Relaxed structures: Fm-3m LaN(100) on Pnnm FeAs2(101)

5 cells of LaN(100) on 2 of FeAs2(101), with [031] along [1-1-1]; the film is strained by +1.0% and +0.6% in the plane and −0.2% along its normal. The learned potential PET-MAD placed the film on the substrate, for up to three pairs of terminations. DFT then relaxed up to 6 Å on each side of the interface, with the rest of the substrate held and the rest of the film rigid, and the same atoms of each slab alone.

The interface (72 As, 36 Fe, 45 La and 45 N atoms), relaxed in r2SCAN+rVV10:
198
Lattice="5.9521 5.9724 0 -5.9521 5.9724 0 0 0 57.6" pbc="T T F"
As 0.867 1.219 6.785
As -3.843 4.206 6.779
As 2.109 4.206 6.779
As 0.867 7.192 6.785
Fe 0.061 5.087 7.207
Fe -3.034 8.074 7.21
Fe 2.918 8.074 7.21
Fe 0.061 11.059 7.207
As -0.834 2.955 7.356
As -2.14 5.944 7.356
As 3.812 5.944 7.356
As -0.834 8.928 7.356
As 2.159 2.828 9.223
As -5.133 5.809 9.223
As 0.819 5.809 9.223
As 2.159 8.8 9.223
Fe -0.011 3.637 9.658
Fe -2.964 6.624 9.656
Fe 2.988 6.624 9.656
Fe -0.011 9.609 9.658
As -0.828 1.507 10.06
As -2.146 4.496 10.061
As 3.806 4.496 10.061
As -0.828 7.479 10.06
As 0.818 4.431 11.698
As -3.794 7.417 11.698
As 2.158 7.417 11.698
As 0.818 10.403 11.698
Fe 0 2.266 12.146
Fe -2.976 5.252 12.146
Fe 2.976 5.252 12.146
Fe 0 8.238 12.146
As -2.158 3.087 12.595
As -0.818 6.073 12.595
As 5.134 6.073 12.595
As -2.158 9.059 12.595
As 0.818 3.058 14.211
As -3.794 6.044 14.211
As 2.158 6.044 14.211
As 0.818 9.03 14.211
Fe 0 0.893 14.659
Fe -2.976 3.879 14.659
Fe 2.976 3.879 14.659
Fe 0 6.865 14.659
As -0.818 4.7 15.108
As -2.158 7.686 15.108
As 3.794 7.686 15.108
As -0.818 10.672 15.108
As 0.818 1.685 16.724
As -3.794 4.671 16.724
As 2.158 4.671 16.724
As 0.818 7.657 16.724
Fe 0 5.492 17.172
Fe -2.976 8.478 17.172
Fe 2.976 8.478 17.172
Fe 0 11.464 17.172
As -0.818 3.327 17.621
As -2.158 6.313 17.621
As 3.794 6.313 17.621
As -0.818 9.299 17.621
As 2.158 3.298 19.237
As -5.134 6.284 19.237
As 0.818 6.284 19.237
As 2.158 9.27 19.237
Fe 0 4.119 19.685
Fe -2.976 7.105 19.685
Fe 2.976 7.105 19.685
Fe 0 10.091 19.685
As -0.818 1.954 20.134
As -2.158 4.94 20.134
As 3.794 4.94 20.134
As -0.818 7.926 20.134
As 0.818 4.911 21.75
As -3.794 7.897 21.75
As 2.158 7.897 21.75
As 0.818 10.884 21.75
Fe 0 2.746 22.198
Fe -2.976 5.732 22.198
Fe 2.976 5.732 22.198
Fe 0 8.718 22.198
As -2.158 3.567 22.647
As -0.818 6.553 22.647
As 5.134 6.553 22.647
As -2.158 9.539 22.647
As 0.811 3.528 24.285
As -3.79 6.507 24.258
As 2.129 6.512 24.271
As 0.821 9.489 24.263
Fe 0.041 1.381 24.659
Fe 2.927 4.392 24.719
Fe -0.001 7.373 24.705
Fe -2.982 4.391 24.754
As 5.112 5.17 25.026
As -2.134 2.18 25.068
As -2.147 8.148 25.135
As -0.824 5.189 25.241
As 0.918 2.01 26.821
As -3.828 4.949 26.906
As 0.86 7.91 27.036
Fe 0.006 11.841 26.986
As 2.257 5.021 27.053
Fe 3.065 8.837 27.075
Fe -2.863 8.867 27.132
As -0.751 3.776 27.412
As 3.969 6.779 27.517
As -0.796 9.787 27.5
Fe 0.144 5.84 28.076
As -2.404 6.827 28.159
La 1.458 3.335 29.92
N 0.371 5.784 29.864
La -5.754 5.867 29.999
N -3.053 6.899 29.983
La -2.131 4.411 30.079
La -0.719 8.328 30.125
La 2.637 6.935 30.161
N -0.61 2.238 30.346
N 4.146 4.662 30.392
N 1.716 9.188 30.37
N 1.554 3.421 32.617
La -3.215 6.954 32.613
La -0.806 2.179 32.708
N -1.99 4.638 32.656
La 3.865 4.579 32.712
N -5.476 5.848 32.705
La 0.322 5.756 32.674
N 2.704 6.916 32.697
N -0.8 8.127 32.657
La 1.513 9.39 32.738
N -0.828 2.192 35.315
La 1.553 3.387 35.315
La -2.018 4.581 35.315
N 3.934 4.581 35.315
La -5.589 5.775 35.315
N 0.363 5.775 35.315
N -3.208 6.97 35.315
La 2.744 6.97 35.315
La -0.828 8.164 35.315
N 1.553 9.359 35.315
La -0.828 2.192 37.954
N 1.553 3.387 37.954
N -2.018 4.581 37.954
La 3.934 4.581 37.954
N -5.589 5.775 37.954
La 0.363 5.775 37.954
La -3.208 6.97 37.954
N 2.744 6.97 37.954
N -0.828 8.164 37.954
La 1.553 9.359 37.954
N -0.828 2.192 40.594
La 1.553 3.387 40.594
La -2.018 4.581 40.594
N 3.934 4.581 40.594
La -5.589 5.775 40.594
N 0.363 5.775 40.594
N -3.208 6.97 40.594
La 2.744 6.97 40.594
La -0.828 8.164 40.594
N 1.553 9.359 40.594
La -0.828 2.192 43.233
N 1.553 3.387 43.233
N -2.018 4.581 43.233
La 3.934 4.581 43.233
N -5.589 5.775 43.233
La 0.363 5.775 43.233
La -3.208 6.97 43.233
N 2.744 6.97 43.233
N -0.828 8.164 43.233
La 1.553 9.359 43.233
N -0.828 2.192 45.872
La 1.553 3.387 45.872
La -2.018 4.581 45.872
N 3.934 4.581 45.872
La -5.589 5.775 45.872
N 0.363 5.775 45.872
N -3.208 6.97 45.872
La 2.744 6.97 45.872
La -0.828 8.164 45.872
N 1.553 9.359 45.872
La -0.824 2.193 48.454
N 1.547 3.392 48.535
N -2.024 4.586 48.535
La 3.938 4.582 48.454
N -5.595 5.781 48.535
La 0.366 5.777 48.454
La -3.205 6.971 48.454
N 2.737 6.975 48.535
N -0.834 8.17 48.535
La 1.557 9.36 48.454
N -0.831 2.184 50.876
N 3.931 4.573 50.876
N 0.36 5.767 50.876
N -3.212 6.962 50.876
N 1.55 9.351 50.876
La 1.555 3.39 50.965
La -2.017 4.584 50.965
La -5.588 5.779 50.965
La 2.745 6.973 50.965
La -0.826 8.168 50.965

The strained slab of Fm-3m LaN(100) alone (45 La and 45 N atoms), relaxed in r2SCAN+rVV10:
90
Lattice="5.9521 5.9724 0 -5.9521 5.9724 0 0 0 34.56" pbc="T T F"
La 1.482 3.457 6.799
La -2.089 4.652 6.799
La -5.66 5.846 6.799
La 2.673 7.041 6.799
La -0.898 8.235 6.799
N -0.657 2.155 6.948
N 4.105 4.544 6.948
N 0.533 5.738 6.948
N -3.038 6.933 6.948
N 1.724 9.322 6.948
La -0.854 2.243 9.342
N 1.533 3.435 9.26
N -2.038 4.63 9.26
La 3.908 4.632 9.342
N -5.61 5.824 9.26
La 0.336 5.826 9.342
La -3.235 7.021 9.342
N 2.723 7.019 9.26
N -0.848 8.213 9.26
La 1.527 9.41 9.342
N -0.832 2.233 12.002
La 1.548 3.428 12.002
La -2.023 4.622 12.002
N 3.929 4.622 12.002
La -5.594 5.817 12.002
N 0.358 5.816 12.002
N -3.213 7.011 12.002
La 2.739 7.011 12.002
La -0.832 8.206 12.002
N 1.549 9.4 12.002
La -0.832 2.233 14.641
N 1.548 3.428 14.641
N -2.023 4.622 14.641
La 3.929 4.622 14.641
N -5.594 5.817 14.641
La 0.358 5.816 14.641
La -3.213 7.011 14.641
N 2.739 7.011 14.641
N -0.832 8.206 14.641
La 1.549 9.4 14.641
N -0.832 2.233 17.28
La 1.548 3.428 17.28
La -2.023 4.622 17.28
N 3.929 4.622 17.28
La -5.594 5.817 17.28
N 0.358 5.816 17.28
N -3.213 7.011 17.28
La 2.739 7.011 17.28
La -0.832 8.206 17.28
N 1.549 9.4 17.28
La -0.832 2.233 19.92
N 1.548 3.428 19.92
N -2.023 4.622 19.92
La 3.929 4.622 19.92
N -5.594 5.817 19.92
La 0.358 5.816 19.92
La -3.213 7.011 19.92
N 2.739 7.011 19.92
N -0.832 8.206 19.92
La 1.549 9.4 19.92
N -0.832 2.233 22.559
La 1.548 3.428 22.559
La -2.023 4.622 22.559
N 3.929 4.622 22.559
La -5.594 5.817 22.559
N 0.358 5.816 22.559
N -3.213 7.011 22.559
La 2.739 7.011 22.559
La -0.832 8.206 22.559
N 1.549 9.4 22.559
La -0.829 2.234 25.141
La 3.933 4.623 25.141
La 0.362 5.818 25.141
La -3.21 7.012 25.141
La 1.552 9.401 25.141
N 1.542 3.433 25.222
N -2.029 4.628 25.222
N -5.6 5.822 25.222
N 2.733 7.016 25.222
N -0.839 8.211 25.222
N -0.836 2.225 27.563
N 3.926 4.614 27.563
N 0.355 5.809 27.563
N -3.216 7.003 27.563
N 1.545 9.392 27.563
La 1.55 3.431 27.651
La -2.021 4.625 27.651
La -5.593 5.82 27.651
La 2.74 7.014 27.651
La -0.831 8.209 27.651
